Relaxed crystal structures

CaNiZnGe2 (I-4m2), relaxed in r2SCAN:
{"group": "I-4m2", "cell": {"a": 4.086, "c": 10.38}, "sites": [["Ca", "2a", 0, 0, 0], ["Ni", "2c", 0, 0.5, 0.25], ["Zn", "2d", 0, 0.5, 0.75], ["Ge", "4e", 0, 0, 0.3793]]}

CaNiZnSi2 (I4mm), relaxed in r2SCAN:
{"group": "I4mm", "cell": {"a": 4.044, "c": 10.032}, "sites": [["Ca", "2a", 0, 0, 0], ["Si", "4b", 0, 0.5, 0.2519], ["Ni", "2a", 0, 0, 0.3524], ["Zn", "2a", 0, 0, 0.5937]]}
